Relaxed structures: P-3m1 ZrTe2(0001) on P212121 BaGeO3(001)

9 cells of ZrTe2(0001) on 5 of BaGeO3(001), with [5-4-10] along [2-10]; the film is strained by +3.7% and +1.8% in the plane and −2.8% along its normal. The learned potential PET-MAD placed the film on the substrate, for up to three pairs of terminations. DFT then relaxed up to 6 Å on each side of the interface, with the rest of the substrate held and the rest of the film rigid, and the same atoms of each slab alone.

The interface (30 Ba, 30 Ge, 90 O, 36 Te and 18 Zr atoms), relaxed in r2SCAN+rVV10:
204
Lattice="-9.1875 5.7 0 -4.5937 -11.4001 0 0 0 43.2" pbc="T T F"
O -12.703 -6.161 6.629
O -8.109 -6.161 6.629
O -3.515 -6.161 6.629
O -8.109 -0.461 6.629
O -3.515 -0.461 6.629
Ba -5.884 -10.392 7.032
Ba -10.478 -4.692 7.032
Ba -5.884 -4.692 7.032
Ba -10.478 1.008 7.032
Ba -5.884 1.008 7.032
O -8.113 -9.102 7.56
O -12.706 -3.402 7.56
O -8.113 -3.402 7.56
O -3.519 -3.402 7.56
O -8.113 2.298 7.56
Ge -8.403 -7.415 7.743
Ge -3.809 -7.415 7.743
Ge -8.403 -1.715 7.743
Ge -3.809 -1.715 7.743
Ge -8.403 3.985 7.743
O -10.2 -7.389 8.082
O -5.606 -7.389 8.082
O -10.2 -1.689 8.082
O -5.606 -1.689 8.082
O -1.013 -1.689 8.082
O -7.906 -6.975 9.444
O -3.312 -6.975 9.444
O -7.906 -1.275 9.444
O -3.312 -1.275 9.444
O -7.906 4.425 9.444
Ge -10.722 -6.839 9.711
Ge -6.128 -6.839 9.711
Ge -10.722 -1.139 9.711
Ge -6.128 -1.139 9.711
Ge -1.535 -1.139 9.711
O -10.428 -5.133 9.796
O -5.834 -5.133 9.796
O -10.428 0.567 9.796
O -5.834 0.567 9.796
O -1.24 0.567 9.796
Ba -12.784 -3.903 10.516
Ba -8.19 -3.904 10.516
Ba -3.597 -3.904 10.516
Ba -8.19 1.796 10.516
Ba -3.597 1.796 10.516
O -5.782 -7.905 11.016
O -10.376 -2.204 11.016
O -5.782 -2.204 11.016
O -1.189 -2.204 11.016
O -5.782 3.496 11.016
O -12.611 -5.056 12.89
O -8.018 -5.056 12.89
O -3.424 -5.056 12.89
O -8.018 0.644 12.89
O -3.424 0.644 12.89
Ba -10.227 -6.735 13.366
Ba -5.633 -6.735 13.366
Ba -10.227 -1.035 13.366
Ba -5.633 -1.035 13.366
Ba -1.04 -1.035 13.366
O -7.992 -7.952 14.021
O -3.398 -7.952 14.021
O -7.992 -2.251 14.021
O -3.398 -2.251 14.021
O -7.992 3.449 14.021
Ge -12.293 -3.946 14.17
Ge -7.7 -3.947 14.17
Ge -3.106 -3.946 14.17
Ge -7.7 1.753 14.17
Ge -3.106 1.754 14.17
O -5.915 -9.752 14.487
O -10.509 -4.052 14.487
O -5.915 -4.052 14.487
O -10.509 1.648 14.487
O -5.915 1.648 14.487
O -12.806 -4.498 15.812
O -8.212 -4.498 15.812
O -3.618 -4.498 15.812
O -8.212 1.202 15.812
O -3.618 1.202 15.812
Ge -5.403 -10.304 16.129
Ge -9.997 -4.604 16.129
Ge -5.403 -4.604 16.129
Ge -9.997 1.096 16.129
Ge -5.403 1.097 16.129
O -10.289 -6.299 16.278
O -5.695 -6.299 16.278
O -10.289 -0.599 16.278
O -5.695 -0.599 16.278
O -1.101 -0.599 16.278
Ba -7.93 -7.515 16.932
Ba -3.337 -7.515 16.932
Ba -7.93 -1.815 16.932
Ba -3.337 -1.815 16.932
Ba -7.93 3.885 16.932
O -5.721 -9.194 17.409
O -10.315 -3.494 17.409
O -5.721 -3.494 17.409
O -10.315 2.206 17.409
O -5.721 2.206 17.409
O -12.701 -6.351 19.287
O -8.108 -6.352 19.286
O -3.513 -6.353 19.285
O -8.099 -0.654 19.288
O -3.507 -0.652 19.288
Ba -5.911 -10.371 19.772
Ba -10.512 -4.667 19.767
Ba -5.912 -4.667 19.764
Ba -10.495 1.03 19.765
Ba -5.901 1.028 19.77
O -8.145 -9.136 20.494
O -12.745 -3.435 20.493
O -8.15 -3.443 20.48
O -3.549 -3.448 20.469
O -8.139 2.257 20.477
Ge -8.448 -7.434 20.579
Ge -3.854 -7.432 20.58
Ge -8.44 -1.738 20.578
Ge -3.843 -1.745 20.574
Ge -8.442 3.958 20.574
O -10.226 -7.307 20.859
O -5.631 -7.301 20.865
O -10.218 -1.615 20.859
O -5.623 -1.631 20.856
O -1.034 -1.628 20.856
O -7.929 -6.877 22.212
O -3.327 -6.878 22.212
O -7.911 -1.197 22.213
O -3.32 -1.208 22.212
O -7.925 4.504 22.21
Ge -10.727 -6.84 22.545
Ge -6.136 -6.832 22.549
Ge -10.718 -1.129 22.54
Ge -6.115 -1.135 22.536
Ge -1.526 -1.141 22.538
O -10.451 -5.145 22.697
O -5.853 -5.139 22.704
O -10.429 0.565 22.674
O -5.829 0.56 22.655
O -1.248 0.556 22.664
Ba -8.225 -3.907 23.226
Ba -3.613 -3.917 23.222
Ba -8.186 1.798 23.245
Ba -12.807 -3.884 23.251
Ba -3.596 1.818 23.265
O -5.832 -8.051 23.702
O -10.411 -2.339 23.701
O -5.792 -2.337 23.704
O -1.202 -2.343 23.706
O -5.819 3.343 23.699
Te -8.303 -6.998 26.421
Te -4.217 -6.375 26.425
Te -5.759 -10.19 26.463
Te -10.834 -3.846 26.486
Te -6.734 -3.193 26.508
Te -2.66 -2.552 26.496
Te -9.332 -0.06 26.451
Te -5.261 0.569 26.461
Te -7.788 3.776 26.455
Zr -6.092 -7.83 28.157
Zr -12.719 -5.322 28.184
Zr -8.626 -4.69 28.185
Zr -4.541 -4.047 28.191
Zr -11.203 -1.503 28.182
Zr -7.121 -0.88 28.206
Zr -3.03 -0.249 28.198
Zr -9.651 2.292 28.186
Zr -5.575 2.931 28.164
Te -7.954 -9.294 29.883
Te -3.884 -8.673 29.882
Te -10.504 -6.154 29.906
Te -6.415 -5.527 29.908
Te -2.329 -4.883 29.911
Te -8.99 -2.349 29.9
Te -4.897 -1.711 29.914
Te -0.809 -1.077 29.911
Te -7.434 1.468 29.902
Te -5.741 -10.144 33.12
Te -8.293 -6.977 33.12
Te -4.21 -6.343 33.12
Te -10.845 -3.81 33.12
Te -6.762 -3.177 33.12
Te -2.678 -2.543 33.12
Te -9.314 -0.01 33.12
Te -5.231 0.623 33.12
Te -7.783 3.79 33.12
Zr -6.082 -7.82 34.833
Zr -12.718 -5.286 34.833
Zr -8.634 -4.653 34.833
Zr -4.551 -4.02 34.833
Zr -11.187 -1.486 34.833
Zr -7.103 -0.853 34.833
Zr -3.02 -0.22 34.833
Zr -9.655 2.314 34.833
Zr -5.572 2.947 34.833
Te -7.948 -9.28 36.548
Te -3.864 -8.646 36.548
Te -10.5 -6.113 36.548
Te -6.417 -5.479 36.548
Te -2.333 -4.846 36.548
Te -8.969 -2.313 36.548
Te -4.885 -1.679 36.548
Te -0.802 -1.046 36.548
Te -7.437 1.487 36.548

The strained slab of P-3m1 ZrTe2(0001) alone (36 Te and 18 Zr atoms), relaxed in r2SCAN+rVV10:
54
Lattice="-9.1875 5.7 0 -4.5937 -11.4001 0 0 0 24" pbc="T T F"
Te -5.761 -10.201 6.965
Te -8.313 -7.034 6.965
Te -4.23 -6.4 6.965
Te -10.864 -3.866 6.964
Te -6.782 -3.233 6.964
Te -2.699 -2.601 6.964
Te -9.334 -0.068 6.965
Te -5.251 0.566 6.966
Te -7.803 3.733 6.965
Zr -6.099 -7.882 8.68
Zr -12.732 -5.345 8.68
Zr -8.651 -4.713 8.681
Zr -4.569 -4.081 8.679
Zr -11.201 -1.544 8.681
Zr -7.12 -0.914 8.681
Zr -3.035 -0.282 8.68
Zr -9.671 2.255 8.68
Zr -5.588 2.886 8.682
Te -3.885 -8.701 10.391
Te -10.518 -6.167 10.39
Te -6.436 -5.535 10.39
Te -2.354 -4.902 10.389
Te -8.988 -2.368 10.39
Te -4.906 -1.735 10.39
Te -0.823 -1.102 10.389
Te -7.458 1.432 10.391
Te -3.375 2.065 10.391
Te -5.743 -10.138 13.608
Te -8.295 -6.971 13.608
Te -4.212 -6.338 13.608
Te -10.847 -3.804 13.608
Te -6.764 -3.171 13.608
Te -2.68 -2.538 13.608
Te -9.316 -0.004 13.608
Te -5.233 0.629 13.608
Te -7.785 3.796 13.608
Zr -6.084 -7.814 15.321
Zr -12.72 -5.281 15.321
Zr -8.636 -4.647 15.321
Zr -4.553 -4.014 15.321
Zr -11.188 -1.48 15.321
Zr -7.105 -0.847 15.321
Zr -3.022 -0.214 15.321
Zr -9.657 2.32 15.321
Zr -5.574 2.953 15.321
Te -7.95 -9.274 17.036
Te -3.866 -8.64 17.036
Te -10.502 -6.107 17.036
Te -6.418 -5.473 17.036
Te -2.335 -4.84 17.036
Te -8.97 -2.307 17.036
Te -4.887 -1.673 17.036
Te -0.804 -1.04 17.036
Te -7.439 1.493 17.036
